Relaxed surfaces of Zr3Sb (I-4)

Miller indices refer to the conventional cell with roughly a = 11.3 Å, c = 5.7 Å. A slab's termination, or an adsorbate's site, needn't be the most stable one. Unless it was free, the lattice is the bulk crystal's, which may come from another functional.

A (110) slab (8 Sb and 24 Zr atoms), relaxed in r2SCAN:
32
Lattice="5.71 0 0 2.855 8.0631 0 0 0 29.5027" pbc="T T F"
Zr 5.826 3.714 7.795
Sb 4.173 6.059 7.821
Zr 7.056 6.586 7.91
Zr 1.44 0.887 8.319
Sb 4.286 1.38 8.464
Zr 2.65 3.862 9.27
Zr 2.827 7.245 10.448
Zr 5.928 5.493 10.507
Zr 5.896 2.508 10.868
Zr 2.815 0.798 10.998
Zr 2.65 4.232 12.262
Sb 4.456 6.652 12.772
Sb 4.14 1.978 13.36
Zr 7.292 7.12 13.387
Zr 1.295 1.346 13.81
Zr 5.793 4.283 13.949
Zr 2.938 3.78 15.554
Zr 4.15 6.717 15.692
Zr 4.437 0.943 16.116
Sb 6.995 6.085 16.143
Sb 1.601 1.411 16.73
Zr 5.505 3.831 17.24
Zr 5.67 7.265 18.505
Zr 3.041 5.555 18.635
Zr 3.073 2.57 18.995
Zr 5.682 0.818 19.054
Zr 5.505 4.201 20.233
Sb 7.141 6.683 21.039
Zr 4.295 7.176 21.184
Zr 4.201 1.477 21.593
Sb 1.318 2.004 21.681
Zr 2.97 4.35 21.708

A (121) slab (12 Sb and 36 Zr atoms), relaxed in r2SCAN with the first 18 atoms held:
48
Lattice="8.5536 0 0 2.8588 11.4105 0 0 0 26.3378" pbc="T T F"
Zr 3.317 11.292 11.231
Zr 6.247 3.446 11.304
Sb 6.152 0.399 11.682
Zr 3.409 4.453 11.717
Zr 5.829 6.571 12.001
Sb 8.716 7.59 12.254
Sb 1.851 2.132 12.587
Zr 8.719 4.716 12.644
Sb 4.2 8.892 12.728
Zr 6.927 9.869 12.871
Zr 10.099 9.821 13.591
Zr 4.53 1.632 13.747
Zr 7.704 1.838 13.771
Zr 2.648 6.604 13.794
Zr 5.435 4.542 14.23
Zr 4.563 11.281 14.462
Zr 2.364 3.69 15.034
Zr 8.153 7.255 15.107
Sb 7.077 7.963 7.839
Zr 7.096 10.985 7.824
Zr 1.577 0.568 8.345
Sb 6.879 3.725 8.318
Zr 4.07 2.785 8.593
Sb 2.633 9.689 8.709
Sb 2.324 5.125 8.828
Zr 6.763 0.872 8.876
Zr 5.078 5.958 9.119
Zr 8.214 6.037 9.754
Zr 5.37 9.23 9.844
Zr 0.73 2.88 9.952
Zr 8.566 9.449 10.005
Zr 3.523 0.711 10.584
Zr 2.684 7.472 10.661
Sb 8.064 4.253 15.44
Zr 5.334 8.214 15.414
Zr 7.701 10.345 15.755
Sb 7.769 0.032 16.334
Sb 3.769 5.954 16.253
Zr 5.923 2.417 16.475
Zr 10.661 8.479 16.478
Sb 3.266 1.262 16.674
Zr 0.691 2.455 17.336
Zr 6.335 5.455 17.497
Zr 9.685 5.611 17.544
Zr 4.718 10.221 17.477
Zr 7.18 8.201 17.872
Zr 3.556 3.832 18.099
Zr 4.272 7.478 18.56

A (101) slab (8 Sb and 24 Zr atoms), relaxed in r2SCAN with the first 11 atoms held:
32
Lattice="8.5536 0 0 0.9529 8.5003 0 0 0 24.8415" pbc="T T F"
Sb 3.757 3.913 10.651
Zr 8.153 5.663 11.211
Zr 0.593 0.136 11.418
Zr 5.974 0.501 12.041
Sb 8.058 2.769 12.236
Sb 4.2 8.191 12.606
Zr 2.648 5.669 12.676
Zr 2.364 2.508 12.871
Zr 5.435 3.63 13.209
Sb 8.716 7.24 13.612
Zr 5.829 6.442 14.295
Sb 5.207 1.554 7.435
Zr 4.762 7.398 7.713
Zr 4.325 4.367 7.905
Zr 7.238 5.349 8.272
Sb 1.038 0.521 8.385
Zr 7.656 8.146 9.245
Zr 2.107 6.251 9.38
Zr 1.062 3.158 9.742
Zr 6.434 2.935 9.778
Zr 3.585 0.988 9.915
Zr 5.322 6.389 10.447
Zr 8.707 4.489 14.621
Zr 7.636 1.426 14.824
Zr 4.424 1.257 15.034
Zr 2.694 7.794 15.11
Zr 3.446 4.597 15.351
Sb 1.726 2.178 15.837
Zr 6.269 4.012 16.216
Zr 8.046 7.062 16.478
Zr 5.162 7.255 16.969
Sb 6.121 1.151 17.425

A (312) slab (20 Sb and 60 Zr atoms), relaxed in r2SCAN with the first 32 atoms held:
80
Lattice="8.5536 0 0 -3.8118 19.3892 0 0 0 27.1543" pbc="T T F"
Zr 5.978 2.286 11.384
Sb 1.743 7.954 11.75
Zr 2.579 16.316 11.866
Zr 2.307 10.818 11.977
Zr -0.593 17.031 11.96
Zr 4.976 5.368 12.912
Zr -2.364 14.43 12.942
Zr 1.772 19.094 12.939
Zr 5.145 11.028 13.045
Zr 1.802 5.351 13.119
Sb 6.26 8.166 13.119
Sb 7.655 4.133 13.176
Zr 0.21 1.456 13.321
Zr -0.165 11.885 13.483
Sb 0.496 14.771 13.538
Zr 3.119 13.475 13.622
Zr 4.943 17.602 13.561
Sb -1.116 19.143 13.988
Zr 3.532 8.116 14.105
Zr 3.26 2.618 14.215
Zr 0.36 8.831 14.199
Zr 7.142 6.229 15.181
Zr 2.724 10.893 15.178
Zr 2.117 16.556 15.151
Zr 6.098 2.827 15.283
Sb 4.796 15.322 15.415
Zr -1.056 16.54 15.357
Sb 3.401 19.355 15.357
Zr 5.905 12.645 15.56
Zr 0.788 3.685 15.721
Sb 1.449 6.571 15.777
Zr 5.896 9.401 15.8
Zr 4.15 7.652 7.948
Sb -0.406 5.167 8.413
Sb 1.103 1.132 8.564
Zr 6.924 2.312 8.583
Zr -0.453 11.381 8.612
Zr -1.574 8.009 8.737
Zr 3.883 2.278 8.8
Sb 2.418 11.958 8.896
Zr 1.851 9.091 9.116
Zr -1.413 17.994 9.062
Zr -1.56 14.568 9.312
Zr 4.973 10.467 9.372
Sb 0.86 16.174 9.409
Zr 5.404 5.13 9.491
Zr 2.188 5.976 9.592
Zr 1.396 19.057 9.909
Zr 0.428 3.244 10.615
Zr 4.045 13.516 10.707
Sb 5.247 16.376 10.688
Zr 4.586 7.882 10.808
Zr 0.828 13.608 10.872
Zr 4.276 19.324 10.862
Sb -1.839 12.301 10.995
Zr -0.741 9.625 11.08
Zr 2.725 0.742 11.231
Sb 3.311 3.68 11.241
Zr -0.768 6.371 11.229
Zr 4.128 5.262 15.796
Sb -0.182 10.92 16.156
Zr 0.414 13.745 16.317
Zr 1.301 0.649 16.405
Zr 0.668 19.29 16.417
Zr 3.125 8.487 17.184
Zr 3.773 2.628 17.35
Zr 4.271 17.42 17.346
Zr 3.212 13.931 17.396
Zr -0.095 8.375 17.456
Zr 6.873 4.344 17.68
Sb 5.747 7.076 17.781
Sb 4.353 11.154 17.754
Zr 1.069 16.327 17.847
Zr 6.943 1.26 17.94
Zr -1.898 14.907 17.973
Sb -1.448 17.88 18.091
Zr 1.534 11.226 18.432
Sb 0.855 2.766 18.52
Zr -1.46 11.969 18.486
Zr 0.664 13.84 19.302

A (141) slab (20 Sb and 60 Zr atoms), relaxed in r2SCAN with the first 24 atoms held:
80
Lattice="11.7632 0 0 -1.3692 12.6789 0 0 0 26.5299" pbc="T T F"
Sb 7.166 4.783 11.239
Zr 6.051 9.543 11.482
Sb 9.888 0.77 11.563
Sb 5.724 0.962 12.478
Zr 1.791 6.294 12.544
Zr 9.688 5.654 12.554
Zr -0.218 2.936 12.75
Zr 0.509 10.606 12.9
Zr 8.108 2.607 13.016
Sb 4.196 7.954 13.094
Zr 2.745 1.02 13.227
Zr 5.07 3.746 13.251
Zr 8.694 8.999 13.255
Zr 3.552 10.967 13.263
Zr 6.743 11.896 13.354
Zr 6.792 6.581 13.484
Sb -0.439 7.804 13.728
Zr 10.209 12.564 13.971
Sb 2.282 3.791 14.052
Sb 9.881 3.983 14.967
Zr 2.083 8.674 15.043
Zr 5.948 9.314 15.033
Zr 3.94 5.956 15.239
Zr 6.036 0.948 15.389
Sb 7.86 7.56 7.224
Zr -0.096 12.092 7.728
Zr 5.48 0.38 7.824
Sb 7.762 2.091 7.945
Zr 1.682 9.537 7.933
Zr 10.175 9.222 8.139
Zr 3.964 4.565 8.174
Zr 6.929 4.986 8.341
Zr 5.02 7.555 8.43
Zr 10.201 0.413 8.55
Sb 3.006 1.693 8.518
Zr 10.191 6.062 8.455
Zr 7.255 10.222 8.456
Zr 0.397 2.996 8.59
Sb 4.386 10.368 8.852
Zr 1.942 6.522 9.196
Zr 5.533 2.613 10.012
Zr 9.396 3.265 10.028
Sb 0.2 10.604 10.105
Zr 6.016 12.586 10.198
Zr 8.073 7.583 10.312
Zr 2.637 12.245 10.428
Zr 0.903 0.757 10.667
Sb -0.01 4.967 10.66
Zr 4.549 5.959 10.843
Zr -0.582 7.92 10.765
Zr 2.637 8.906 10.82
Zr 9.014 10.659 10.78
Zr 2.593 3.542 10.896
Zr 0.554 5.674 15.58
Sb 8.355 10.976 15.614
Zr 6.949 4.059 15.728
Zr 9.215 6.736 15.733
Zr 1.106 12.074 15.73
Zr 9.115 1.302 15.798
Zr 0.532 2.216 15.861
Zr -0.785 9.594 16.008
Sb 3.741 10.832 16.195
Zr 3.938 2.843 16.415
Sb 6.393 6.855 16.446
Zr 6.235 11.734 17.581
Zr 10.092 12.259 17.595
Sb 2.364 7.058 17.741
Zr 8.087 8.917 17.701
Zr 10.095 3.878 17.788
Zr 6.825 2.299 18.017
Zr 4.784 8.764 17.959
Zr 1.488 10.005 18.037
Zr 1.65 4.189 18.055
Zr 10.993 6.976 18.106
Sb 2.057 1.223 18.225
Zr 4.846 5.095 18.167
Zr 4.694 0.075 18.3
Zr 7.93 5.689 18.573
Sb 9.341 1.137 18.851
Sb 10.526 9.732 19.086

A (301) slab (16 Sb and 48 Zr atoms), relaxed in r2SCAN with the first 23 atoms held:
64
Lattice="11.4029 0 0 5.7014 10.2892 0 0 0 27.5995" pbc="T T F"
Zr 5.995 0.95 12.028
Zr 7.794 9.652 11.979
Zr 7.324 4.632 12.178
Zr 12.615 5.858 12.246
Zr 5.408 7.501 12.491
Zr 12.319 2.673 12.683
Zr 4.079 4.307 12.666
Zr 13.864 9.129 13.01
Zr 8.942 2.056 13.329
Sb 10.99 0.004 13.422
Sb 8.096 7.088 13.669
Zr 10.19 4.843 13.771
Zr 10.486 8.77 13.828
Zr 3.609 1.307 14.21
Sb 6.114 2.886 14.245
Sb 14.71 6.63 14.356
Zr 13.496 4.116 15.143
Zr 5.995 5.703 15.192
Zr 7.324 9.386 15.342
Zr 6.914 0.322 15.41
Zr 11.11 1.965 15.655
Zr 12.319 7.426 15.847
Zr 15.482 9.061 15.83
Sb 11.743 3.784 7.83
Zr 15.806 9.561 7.928
Sb 9 7.514 8.007
Zr 9.425 2.059 8.058
Zr 8.149 4.89 8.939
Zr 11.627 6.479 8.934
Zr 13.051 10.218 9.061
Zr 1.063 1.262 9.316
Zr 5.507 2.555 9.31
Zr 9.766 9.851 9.526
Zr 6.571 8.233 9.628
Zr 13.78 4.319 9.854
Sb 5.294 5.456 9.996
Zr 14.616 7.584 10.129
Sb 8.092 2.359 10.563
Zr 10.134 0.135 10.701
Zr 10.556 3.96 10.703
Zr 9.316 6.813 11.039
Sb 11.806 8.428 11.082
Sb 3.334 1.893 11.185
Zr 8.203 3.511 16.172
Zr 8.949 6.823 16.521
Sb 10.993 4.767 16.565
Sb 2.407 1.562 16.75
Zr 4.765 3.199 16.904
Zr 10.234 9.634 16.981
Zr 3.583 6.034 17.411
Sb 6.06 7.719 17.527
Sb 9.075 1.007 17.674
Zr 6.874 5.001 18.297
Zr 13.385 8.804 18.298
Zr 0.492 0.289 18.365
Zr 12.969 3.729 18.504
Zr 6.512 1.806 18.83
Zr 11.141 6.731 18.79
Zr 9.699 3.617 18.893
Zr 8.414 8.408 19.115
Zr 3.291 1.311 19.505
Zr 4.38 4.032 19.801
Sb 11.05 9.507 19.956
Sb 13.727 6.192 20.085

A (411) slab (20 Sb and 60 Zr atoms), relaxed in r2SCAN with the first 26 atoms held:
80
Lattice="11.7632 0 0 1.3692 12.6789 0 0 0 27.0929" pbc="T T F"
Zr 4.971 5.549 11.325
Zr 1.572 0.396 11.588
Zr 9.869 1.129 12.126
Sb 12.202 6.022 12.478
Zr 7.103 10.371 12.491
Sb 7.567 5.429 12.746
Zr 3.648 2.724 12.898
Zr 3.666 10.172 12.865
Zr 9.68 7.479 13.081
Zr 0.606 3.15 13.182
Zr 6.94 0.616 13.383
Sb 12.929 11.614 13.455
Sb 5.33 12.549 13.469
Zr 10.141 10.819 13.564
Zr 3.069 5.786 13.742
Zr 5.815 7.591 13.711
Zr 12.577 8.569 13.814
Zr 9.177 3.416 14.077
Zr 5.712 4.15 14.615
Zr 1.577 0.712 14.98
Sb 8.045 9.042 14.967
Sb 3.409 8.449 15.235
Zr 9.902 0.514 15.354
Zr 11.254 5.744 15.387
Zr 5.523 10.499 15.57
Zr 8.211 6.17 15.671
Sb 9.916 12.645 7.431
Zr 3.695 4.135 7.718
Sb 5.355 12.046 7.713
Zr 11.937 4.111 8.036
Zr 6.085 1.397 8.228
Sb 1.846 6.443 8.151
Sb 9.406 5.465 8.27
Zr 1.406 9.331 8.305
Zr 10.317 9.948 8.287
Zr 4.712 6.954 8.622
Zr 2.355 1.572 8.722
Zr 6.601 4.531 8.66
Zr 9.119 2.412 8.9
Zr 12.473 12.461 9.021
Zr 7.236 10.301 9.097
Zr 3.542 10.796 9.735
Zr 11.269 7.271 9.819
Sb 4.551 2.906 10.148
Zr 7.809 7.053 10.215
Sb 11.729 2.411 10.298
Zr 2.044 4.507 10.503
Zr 9.219 12.344 10.464
Zr 4.745 0.024 10.676
Zr 2.563 7.776 10.919
Sb 5.382 8.638 10.898
Sb 9.449 9.424 10.966
Zr 12.361 10.25 10.978
Zr 9.963 4.56 11.146
Zr 7.229 2.751 11.276
Sb 7.41 1.98 15.929
Sb 11.55 2.924 15.894
Zr 2.746 3.689 15.916
Zr 4.622 1.176 16.072
Zr 10.648 8.833 16.243
Zr 1.682 10.6 16.244
Zr 8.536 11.6 16.241
Zr 5.057 6.446 16.65
Zr 1.541 7.139 17.055
Zr 9.238 3.703 17.523
Sb 3.84 12.083 17.604
Zr 7.216 8.639 17.68
Zr 5.715 3.524 17.816
Sb 11.161 11.577 17.826
Zr 11.819 1.07 17.994
Zr 3.986 9.11 18.056
Zr 10.22 6.724 18.213
Zr 0.474 4.292 18.399
Zr 6.633 11.653 18.409
Zr 2.955 2.162 18.528
Zr 7.723 0.838 18.587
Sb 3.281 5.139 18.608
Sb 7.406 5.812 18.593
Zr 12.29 9.102 18.891
Zr 9.23 9.971 19.18

A (211) slab (12 Sb and 36 Zr atoms), relaxed in r2SCAN with the first 20 atoms held:
48
Lattice="8.5536 0 0 -2.8588 11.4105 0 0 0 26.7497" pbc="T T F"
Zr 2.307 9.439 11.304
Zr 0.494 1.76 11.542
Zr -0.751 4.992 11.527
Sb 1.743 6.587 11.643
Sb 3.355 2.212 12.059
Zr 5.145 9.855 12.31
Zr 5.978 0.957 12.396
Zr -0.165 10.781 12.571
Sb 6.26 7.063 12.943
Zr 4.976 4.279 13.29
Zr 1.802 4.303 13.496
Sb 7.655 3.12 13.791
Zr 3.532 7.207 13.92
Zr 0.36 7.927 13.872
Zr 2.724 10.141 14.427
Zr 0.21 0.524 14.458
Zr 3.26 1.838 15.107
Zr 7.142 5.569 15.346
Zr 5.896 8.8 15.33
Sb -0.163 10.396 15.446
Zr -0.424 9.011 7.917
Zr 4.194 5.475 8.013
Sb 2.405 9.91 8.126
Zr -1.5 6.042 8.706
Zr 1.824 7.095 8.819
Zr 4.978 8.519 8.861
Sb -0.352 3.2 9.013
Zr 6.885 0.422 9.566
Zr 3.803 0.509 9.767
Sb -1.795 10.751 9.847
Zr 2.255 4.17 10.009
Zr 5.444 3.36 10.053
Zr -0.751 8.114 10.712
Zr 4.585 6.289 10.762
Sb 1.463 6.025 15.913
Zr 6.059 2.216 16.04
Zr 4.122 4.775 16.117
Zr 0.766 3.206 16.398
Zr 3.108 8.178 16.874
Sb 4.39 10.87 16.886
Zr -0.121 8.117 17.17
Zr 1.393 0.44 17.551
Zr 1.577 11.136 17.644
Sb 5.723 6.926 17.728
Zr 3.712 2.534 18.12
Zr 6.913 4.242 18.141
Zr 6.718 1.492 18.914
Sb 0.801 2.744 19.322

A (112) slab (16 Sb and 48 Zr atoms), relaxed in r2SCAN with the first 24 atoms held:
64
Lattice="8.5536 0 0 0 16.1261 0 0 0 26.4401" pbc="T T F"
Zr 1.118 11.834 11.19
Zr 2.648 4.292 11.732
Zr 4.362 12.304 12.03
Sb 0.163 6.078 12.122
Sb 8.058 1.401 12.232
Zr 0.593 14.772 12.29
Zr 0.104 9.003 12.429
Zr 5.483 8.875 12.592
Zr 5.974 15.314 12.765
Zr 2.364 1.355 12.918
Zr 5.435 2.526 12.883
Zr 5.829 5.537 13.022
Zr 7.2 11.885 13.035
Sb 2.804 10.048 13.058
Zr 2.657 7.123 13.333
Sb 3.247 14.725 13.558
Zr 0.165 3.771 13.881
Zr 1.695 12.355 14.423
Zr 3.409 4.241 14.721
Sb 7.763 14.141 14.814
Sb 7.105 9.464 14.924
Zr 8.193 6.709 14.982
Zr 7.704 0.94 15.12
Zr 4.53 0.812 15.283
Zr 7.522 2.523 7.983
Zr 7.799 5.362 8.013
Zr 1.684 3.683 8.554
Zr 3.769 12.391 9.223
Sb 1.066 14.085 9.285
Sb 0.517 9.363 9.413
Zr 1.473 6.533 9.623
Zr 0.851 0.869 9.713
Zr 5.324 4.222 9.721
Zr 6.315 0.853 10
Sb 3.605 1.878 10.15
Zr 6.958 7.254 10.083
Zr 3.357 9.6 10.266
Zr 6.473 10.652 10.353
Zr 6.717 13.639 10.415
Zr 8.065 3.796 10.58
Zr 3.567 15.034 10.644
Sb 4.162 6.774 10.755
Zr 5.027 7.248 15.49
Zr 4.491 10.568 15.492
Zr 6.209 3.861 15.637
Zr 4.893 13.559 15.596
Zr 1.43 9.344 15.747
Sb 1.869 1.986 15.804
Zr 1.688 15.135 16.011
Sb 2.382 6.47 16.401
Zr 7.939 11.949 16.743
Zr 0.355 4.212 16.89
Zr 2.581 12.16 17.271
Zr 6.933 14.921 17.516
Sb 6.678 6.061 17.635
Sb 6.115 1.593 17.712
Zr 6.794 9.001 17.698
Zr 3.591 9.076 17.861
Zr 3.874 15.044 17.99
Zr 0.392 0.974 18.054
Zr 5.341 12.09 18.194
Zr 0.584 7.333 18.326
Sb 0.836 10.143 18.659
Sb 1.005 14.296 18.786

A (001) slab (16 Sb and 48 Zr atoms), relaxed in r2SCAN with the first 24 atoms held:
64
Lattice="11.4029 0 0 0 11.4029 0 0 0 26.2844" pbc="T T F"
Zr 1.622 0.293 11.568
Sb 3.307 5.288 11.553
Sb 8.096 6.114 11.553
Zr 9.78 11.11 11.568
Sb 10.99 2.395 11.876
Zr 5.995 4.079 11.862
Zr 5.408 7.324 11.862
Sb 0.413 9.008 11.876
Zr 4.785 1.212 12.919
Zr 6.618 10.19 12.919
Zr 8.162 2.093 13.074
Zr 3.241 9.31 13.074
Zr 2.093 3.241 13.21
Zr 9.31 8.162 13.21
Zr 10.19 4.785 13.365
Zr 1.212 6.618 13.365
Sb 2.395 0.413 14.408
Zr 4.079 5.408 14.423
Zr 7.324 5.995 14.423
Sb 9.008 10.99 14.408
Zr 11.11 1.622 14.717
Sb 6.114 3.307 14.731
Sb 5.288 8.096 14.731
Zr 0.293 9.78 14.717
Zr 1.87 3.687 7.661
Zr 9.533 7.716 7.661
Zr 10.313 4.731 7.929
Zr 1.09 6.672 7.929
Sb 8.994 0.236 8.711
Sb 2.409 11.166 8.711
Sb 6.116 3.409 8.848
Zr 3.955 5.374 8.794
Zr 7.448 6.029 8.794
Sb 5.287 7.994 8.848
Zr 0.21 1.685 9.067
Zr 11.193 9.718 9.067
Zr 3.558 2.316 10.066
Zr 8.9 3.389 10.127
Zr 2.503 8.014 10.127
Zr 7.845 9.087 10.066
Zr 0.877 4.542 10.255
Zr 10.526 6.86 10.255
Zr 6.792 1.042 10.615
Zr 4.611 10.361 10.615
Zr 1.042 4.611 15.67
Zr 10.361 6.792 15.67
Zr 6.86 0.877 16.03
Zr 4.542 10.526 16.03
Zr 3.389 2.503 16.158
Zr 9.087 3.558 16.219
Zr 2.316 7.845 16.219
Zr 8.014 8.9 16.158
Zr 9.718 0.21 17.218
Zr 1.685 11.193 17.218
Sb 3.409 5.287 17.436
Sb 7.994 6.116 17.436
Zr 6.029 3.955 17.491
Zr 5.374 7.448 17.491
Sb 0.236 2.409 17.574
Sb 11.166 8.994 17.574
Zr 4.731 1.09 18.355
Zr 6.672 10.313 18.355
Zr 7.716 1.87 18.623
Zr 3.687 9.533 18.623

A (121) slab (12 Sb and 36 Zr atoms), relaxed in r2SCAN with the first 16 atoms held:
48
Lattice="8.5536 0 0 2.8588 11.4105 0 0 0 25.8387" pbc="T T F"
Zr 2.364 3.69 11.304
Zr 8.153 7.255 11.376
Sb 8.058 4.208 11.755
Zr 5.315 8.262 11.79
Zr 7.735 10.38 12.074
Sb 10.622 11.399 12.327
Sb 3.757 5.941 12.66
Zr 10.625 8.524 12.716
Sb 3.247 1.29 12.801
Zr 5.974 2.267 12.944
Zr 0.593 2.219 13.664
Zr 6.436 5.441 13.82
Zr 9.61 5.647 13.844
Zr 4.554 10.413 13.867
Zr 7.341 8.351 14.303
Zr 3.61 3.679 14.535
Sb 6.082 0.314 7.823
Zr 6.176 3.406 7.915
Zr 3.238 11.408 7.86
Zr 3.575 4.456 8.391
Sb 8.796 7.546 8.39
Zr 6.028 6.543 8.627
Sb 1.795 2.219 8.751
Sb 4.211 8.837 8.772
Zr 8.668 4.711 8.962
Zr 6.963 9.747 9.214
Zr 4.472 1.603 9.929
Zr 10.118 9.81 9.856
Zr 2.633 6.671 10.04
Zr 7.656 1.805 10.05
Zr 5.439 4.516 10.679
Zr 4.55 11.236 10.693
Zr 10.067 10.95 15.085
Zr 4.303 7.452 15.153
Zr 4.412 0.559 15.48
Sb 9.968 7.976 15.503
Zr 6.811 2.655 15.8
Zr 1.038 0.867 16.438
Sb 1.134 3.813 16.361
Zr 7.81 6.201 16.568
Sb 5.606 9.859 16.592
Sb 5.205 4.935 16.713
Zr 3.698 2.596 17.435
Zr 2.65 6.18 17.42
Zr 8.303 9.313 17.463
Zr 2.869 9.362 17.576
Zr 6.695 0.489 17.8
Zr 5.401 7.438 18.08

A (100) slab (8 Sb and 24 Zr atoms), relaxed in r2SCAN:
32
Lattice="5.71 0 0 0 11.4029 0 0 0 25.8164" pbc="T T F"
Sb 1.577 2.366 7.442
Zr 4.408 1.887 7.734
Zr 5.284 6.614 8.464
Zr 2.909 4.731 8.708
Zr 1.349 11.169 8.903
Sb 4.191 10.834 9.216
Zr 2.865 8.189 9.386
Zr 0.031 3.611 9.701
Zr 2.853 2.044 10.41
Sb 1.255 6.149 10.682
Zr 0.094 8.94 10.771
Zr 4.12 5.992 11.328
Zr 0.253 0.871 11.65
Zr 2.691 10.232 11.864
Sb 4.47 3.245 12.505
Zr 1.61 3.989 12.563
Zr 1.61 7.414 13.254
Sb 4.47 8.158 13.312
Zr 2.691 1.171 13.952
Zr 0.253 10.532 14.166
Zr 4.12 5.411 14.489
Zr 0.094 2.463 15.045
Sb 1.255 5.254 15.134
Zr 2.853 9.359 15.407
Zr 0.031 7.791 16.115
Zr 2.865 3.214 16.43
Sb 4.191 0.569 16.601
Zr 1.349 0.234 16.914
Zr 2.909 6.672 17.109
Zr 5.284 4.789 17.353
Zr 4.408 9.516 18.082
Sb 1.577 9.037 18.374
